Relaxed point defects in Cu2ZnSiTe2S2 (C2)

Each is one defect in a periodic cell, named by the atoms that it adds and removes. Nearby atoms may have rearranged, and its site needn't be the most stable one. Unless it was free, the lattice is the bulk crystal's, which may come from another functional.

Pd in place of one Si atom (Cu12PdS12Si5Te12Zn6, charge -2), relaxed in r2SCAN:
48
Lattice="-3.7994 8.4027 -5.0499 3.7994 8.4027 5.0499 4.8058 0 -10.0608" pbc="T T T"
S 1.943 9.718 -13.272
Cu 2.488 11.16 -11.667
Cu 2.367 5.593 -11.513
Te 0.557 7.223 -10.774
Zn 4.659 8.231 -10.079
Zn 4.875 2.513 -9.965
Zn 4.701 13.971 -10.047
Te 2.86 4.217 -9.391
Te 2.754 9.924 -9.379
Cu 0.937 8.277 -8.514
S 5.326 6.947 -8.181
S -0.83 9.763 -8.147
S 5.35 12.617 -8.135
Pd 3.605 0.81 -7.547
Si 3.607 5.78 -7.545
Si 3.607 11.455 -7.545
S 1.864 12.618 -6.955
S 1.888 6.946 -6.91
Cu 0.068 5.566 -6.59
Cu 6.276 8.277 -6.577
Cu 0.08 11.217 -6.584
Te 4.356 4.218 -5.699
Te -1.814 7.069 -5.742
Te 4.459 9.924 -5.712
Zn 2.34 2.514 -5.126
Zn 2.553 8.232 -5.013
Zn 2.513 13.974 -5.043
Te 0.45 4.271 -4.387
Te 0.594 9.893 -4.432
Te 6.658 7.221 -4.319
Cu 4.847 5.594 -3.576
Cu -1.195 8.293 -3.59
Cu 4.727 11.16 -3.424
S 2.977 6.894 -3.094
S 2.949 12.58 -3.123
Si 1.204 0.237 -2.515
Si 1.204 5.775 -2.515
Si 1.204 11.433 -2.515
S -0.569 6.893 -1.937
S -0.54 12.58 -1.908
S 5.269 9.72 -1.818
Cu 3.603 8.294 -1.441
Te 1.957 4.272 -0.644
Te 1.814 9.893 -0.599
Te 4.221 7.069 0.711
Cu 2.339 5.565 1.561
Cu 2.327 11.216 1.553
S 3.238 9.763 3.116

Pd in place of one Si atom (Cu12PdS12Si5Te12Zn6, atomic moments summing to 1.6 μB), relaxed in r2SCAN:
48
Lattice="-3.7994 8.4027 -5.0499 3.7994 8.4027 5.0499 4.8058 0 -10.0608" pbc="T T T"
S 1.83 9.77 -13.259
Cu 2.491 11.177 -11.671
Cu 2.427 5.556 -11.545
Te 0.582 7.101 -10.737
Zn 4.709 8.238 -10.06
Zn 4.755 13.898 -10.062
Te 2.853 4.241 -9.385
Te 2.777 9.921 -9.412
Cu 0.936 8.316 -8.544
S 5.354 6.96 -8.158
S -0.834 9.762 -8.159
S 5.355 12.588 -8.134
Pd 3.607 0.422 -7.544
Si 3.607 5.817 -7.547
Si 3.607 11.42 -7.545
S 1.858 12.587 -6.956
S 1.861 6.96 -6.935
Cu 0.045 5.59 -6.562
Cu 0.066 11.213 -6.601
Cu 6.278 8.315 -6.547
Te 4.36 4.243 -5.706
Te -1.831 7.094 -5.7
Te 4.436 9.921 -5.679
Zn 2.329 2.581 -5.077
Zn 2.505 8.238 -5.033
Zn 2.457 13.899 -5.029
Te 0.435 4.296 -4.38
Te 6.631 7.101 -4.353
Te 0.555 9.91 -4.435
Cu -1.27 8.388 -3.555
Cu 4.786 5.555 -3.545
Cu 4.723 11.175 -3.42
S 2.981 6.934 -3.089
S 2.956 12.589 -3.098
Si 1.204 0.229 -2.515
Si 1.204 5.801 -2.516
Si 1.204 11.435 -2.516
S -0.573 6.934 -1.942
S -0.548 12.589 -1.933
S 5.384 9.77 -1.831
Cu 3.676 8.389 -1.475
Te 1.972 4.296 -0.651
Te 1.853 9.911 -0.595
Zn 0.079 2.58 0.049
Te 4.238 7.095 0.669
Cu 2.365 5.59 1.531
Cu 2.342 11.215 1.572
S 3.242 9.763 3.129

Pd in place of one Si atom (Cu12PdS12Si5Te12Zn6, charge +2), loosely relaxed in r2SCAN:
48
Lattice="-3.7994 8.4027 -5.0499 3.7994 8.4027 5.0499 4.8058 0 -10.0608" pbc="T T T"
S 1.738 9.827 -13.254
Cu 2.485 11.196 -11.675
Cu 2.457 5.537 -11.589
Te 0.587 7.007 -10.74
Zn 4.751 8.237 -10.064
Te 2.827 4.284 -9.388
Te 2.81 9.915 -9.432
Cu 0.947 8.324 -8.597
S -0.826 9.753 -8.165
S 5.373 6.974 -8.138
S 5.364 12.56 -8.14
Pd 3.605 0.284 -7.544
Si 3.606 5.851 -7.546
Si 3.608 11.395 -7.543
S 1.841 6.977 -6.951
S 1.85 12.559 -6.95
Cu 0.022 5.616 -6.551
Cu 0.038 11.219 -6.609
Cu 6.268 8.324 -6.496
Te 4.389 4.287 -5.705
Te -1.849 7.115 -5.665
Te 4.409 9.912 -5.656
Zn 2.356 2.636 -5.029
Zn 2.465 8.238 -5.025
Zn 2.421 13.841 -5.014
Te 0.439 4.315 -4.381
Te 6.624 7.013 -4.356
Te 0.519 9.923 -4.433
Cu 4.76 5.538 -3.501
Cu -1.335 8.462 -3.525
Cu 4.73 11.198 -3.416
S 2.988 6.96 -3.079
S 2.959 12.598 -3.079
Si 1.203 0.222 -2.515
Si 1.204 5.815 -2.516
Si 1.204 11.432 -2.516
S -0.579 6.961 -1.951
S -0.551 12.598 -1.95
S 5.474 9.829 -1.835
Cu 3.741 8.465 -1.506
Te 1.966 4.319 -0.647
Te 1.887 9.925 -0.597
Zn 0.054 2.635 0.001
Zn -0.012 13.842 -0.016
Te 4.257 7.115 0.633
Cu 2.388 5.617 1.523
Cu 2.368 11.216 1.582
S 3.234 9.752 3.139

Pd in place of one Si atom (Cu12PdS12Si5Te12Zn6, charge -4), relaxed in r2SCAN:
48
Lattice="-3.7994 8.4027 -5.0499 3.7994 8.4027 5.0499 4.8058 0 -10.0608" pbc="T T T"
S 2.057 9.814 -13.063
Cu 2.387 5.635 -11.564
Cu 2.59 11.353 -11.555
Te 0.526 7.162 -10.754
Zn 4.655 8.24 -10.095
Zn 4.719 13.945 -10.036
Zn 4.404 2.127 -9.554
Te 2.849 4.274 -9.426
Te 2.749 9.941 -9.383
Cu 0.94 8.262 -8.511
S 5.317 6.959 -8.194
S -0.826 9.76 -8.199
S 5.373 12.589 -8.133
Pd 3.608 0.715 -7.549
Si 3.606 5.779 -7.546
Si 3.606 11.45 -7.545
S 1.839 12.589 -6.958
S 1.895 6.958 -6.898
Cu 6.272 8.263 -6.581
Cu -0.01 11.232 -6.599
Cu 0.076 5.574 -6.482
Te 4.365 4.274 -5.666
Te -1.811 7.112 -5.709
Te 4.463 9.941 -5.707
Zn 2.829 2.117 -5.541
Zn 2.492 13.945 -5.055
Zn 2.556 8.239 -4.996
Te 0.586 4.2 -4.389
Te 0.607 9.913 -4.448
Te 6.684 7.162 -4.339
Cu -1.202 8.325 -3.563
Cu 4.824 5.634 -3.525
Cu 4.625 11.352 -3.534
S 2.952 6.912 -3.084
S 2.882 12.673 -3.076
Si 1.204 0.259 -2.516
Si 1.203 5.732 -2.515
Si 1.204 11.448 -2.515
S 5.159 9.815 -2.025
S -0.474 12.673 -1.955
S -0.546 6.911 -1.946
Cu 3.613 8.325 -1.467
Te 1.82 4.199 -0.641
Te 1.802 9.912 -0.582
Te 4.217 7.111 0.68
Cu 2.33 5.572 1.453
Cu 2.416 11.232 1.569
S 3.235 9.759 3.169

Pd in place of one Si atom (Cu12PdS12Si5Te12Zn6, charge -3, atomic moments summing to 0.8 μB), relaxed in r2SCAN:
48
Lattice="-3.7994 8.4027 -5.0499 3.7994 8.4027 5.0499 4.8058 0 -10.0608" pbc="T T T"
S 1.977 9.778 -13.211
Cu 2.537 11.225 -11.619
Cu 2.364 5.604 -11.514
Te 0.529 7.195 -10.772
Zn 4.653 8.228 -10.079
Zn 4.7 13.949 -10.033
Zn 4.841 2.47 -9.889
Te 2.868 4.215 -9.407
Te 2.746 9.92 -9.381
Cu 0.935 8.26 -8.521
S 5.32 6.943 -8.181
S -0.833 9.757 -8.167
S 5.36 12.596 -8.127
Pd 3.603 0.812 -7.533
Si 3.607 5.761 -7.546
Si 3.608 11.442 -7.546
S 1.855 12.596 -6.966
S 1.894 6.942 -6.911
Cu 0.068 5.571 -6.563
Cu 6.279 8.261 -6.569
Cu 0.063 11.202 -6.59
Te 4.349 4.216 -5.684
Te -1.819 7.078 -5.725
Te 4.467 9.921 -5.71
Zn 2.385 2.462 -5.209
Zn 2.51 13.95 -5.059
Zn 2.559 8.231 -5.014
Te 0.477 4.256 -4.384
Te 0.604 9.89 -4.436
Te 6.685 7.196 -4.318
Cu 4.849 5.605 -3.577
Cu -1.209 8.309 -3.575
Cu 4.681 11.225 -3.472
S 2.977 6.9 -3.094
S 2.919 12.61 -3.111
Si 1.206 0.234 -2.515
Si 1.203 5.778 -2.517
Si 1.205 11.432 -2.516
S -0.57 6.899 -1.939
S 5.225 9.777 -1.876
S -0.51 12.61 -1.922
Cu 3.608 8.305 -1.454
Te 1.936 4.258 -0.647
Te 1.8 9.89 -0.595
Te 4.225 7.081 0.696
Cu 2.341 5.572 1.534
Cu 2.348 11.203 1.559
S 3.244 9.757 3.135

Pd in place of one Si atom (Cu12PdS12Si5Te12Zn6, charge -1, atomic moments summing to 0.8 μB), relaxed in r2SCAN:
48
Lattice="-3.7994 8.4027 -5.0499 3.7994 8.4027 5.0499 4.8058 0 -10.0608" pbc="T T T"
S 1.915 9.721 -13.303
Cu 2.466 11.144 -11.678
Cu 2.399 5.575 -11.526
Te 0.568 7.184 -10.811
Zn 4.699 8.236 -10.046
Zn 4.722 13.946 -10.041
Te 2.856 4.233 -9.392
Te 2.768 9.919 -9.397
Cu 0.919 8.305 -8.558
S -0.84 9.768 -8.155
S 5.349 6.957 -8.136
S 5.349 12.598 -8.131
Pd 3.607 0.684 -7.545
Si 3.607 5.799 -7.545
Si 3.607 11.432 -7.546
S 1.865 6.957 -6.954
S 1.864 12.597 -6.96
Cu 0.06 5.571 -6.601
Cu 0.077 11.206 -6.594
Cu 6.294 8.306 -6.532
Te 4.358 4.234 -5.699
Te -1.815 7.068 -5.729
Te 4.445 9.92 -5.694
Zn 2.304 2.568 -5.089
Zn 2.492 13.946 -5.052
Zn 2.513 8.236 -5.043
Te 0.42 4.299 -4.384
Te 0.575 9.906 -4.432
Te 6.646 7.184 -4.28
Cu 4.816 5.575 -3.565
Cu -1.202 8.308 -3.58
Cu 4.747 11.144 -3.413
S 2.968 6.915 -3.111
S 2.962 12.574 -3.125
Si 1.204 0.227 -2.515
Si 1.204 5.793 -2.515
Si 1.204 11.436 -2.515
S -0.56 6.915 -1.919
S -0.554 12.573 -1.906
S 5.3 9.721 -1.788
Cu 3.61 8.309 -1.45
Te 1.987 4.298 -0.646
Te 1.833 9.906 -0.598
Zn 0.103 2.567 0.058
Te 4.223 7.068 0.698
Cu 2.347 5.57 1.571
Cu 2.329 11.206 1.564
S 3.248 9.768 3.124

Pd in place of one Si atom (Cu12PdS12Si5Te12Zn6, charge +1, atomic moments summing to 0.8 μB), relaxed in r2SCAN:
48
Lattice="-3.7994 8.4027 -5.0499 3.7994 8.4027 5.0499 4.8058 0 -10.0608" pbc="T T T"
S 1.749 9.796 -13.264
Cu 2.481 11.182 -11.696
Cu 2.423 5.55 -11.559
Te 0.579 7.065 -10.695
Zn 4.73 8.237 -10.079
Zn 4.76 13.857 -10.077
Te 2.839 4.256 -9.385
Te 2.792 9.92 -9.436
Cu 0.96 8.333 -8.539
S 5.36 6.966 -8.169
S -0.825 9.755 -8.147
S 5.353 12.581 -8.137
Pd 3.607 0.29 -7.545
Si 3.607 5.835 -7.546
Si 3.607 11.4 -7.546
S 1.861 12.581 -6.954
S 1.854 6.967 -6.923
Cu 0.024 5.604 -6.556
Cu 6.255 8.332 -6.553
Cu 0.055 11.23 -6.602
Te 4.373 4.256 -5.706
Te -1.849 7.099 -5.678
Te 4.422 9.919 -5.656
Zn 2.355 2.593 -5.039
Zn 2.483 8.238 -5.015
Zn 2.454 13.856 -5.012
Te 0.444 4.304 -4.384
Te 6.634 7.065 -4.396
Te 0.522 9.911 -4.439
Cu 4.789 5.55 -3.532
Cu -1.328 8.434 -3.541
Cu 4.733 11.181 -3.396
S 2.995 6.948 -3.073
S 2.959 12.58 -3.081
Si 1.204 0.22 -2.515
Si 1.204 5.808 -2.515
Si 1.204 11.419 -2.515
S -0.587 6.947 -1.959
S -0.551 12.58 -1.948
S 5.464 9.796 -1.827
Cu 3.734 8.434 -1.488
Te 1.964 4.304 -0.646
Te 1.885 9.911 -0.591
Zn 0.052 2.595 0.01
Te 4.256 7.099 0.647
Cu 2.385 5.604 1.527
Cu 2.353 11.231 1.574
S 3.233 9.755 3.116
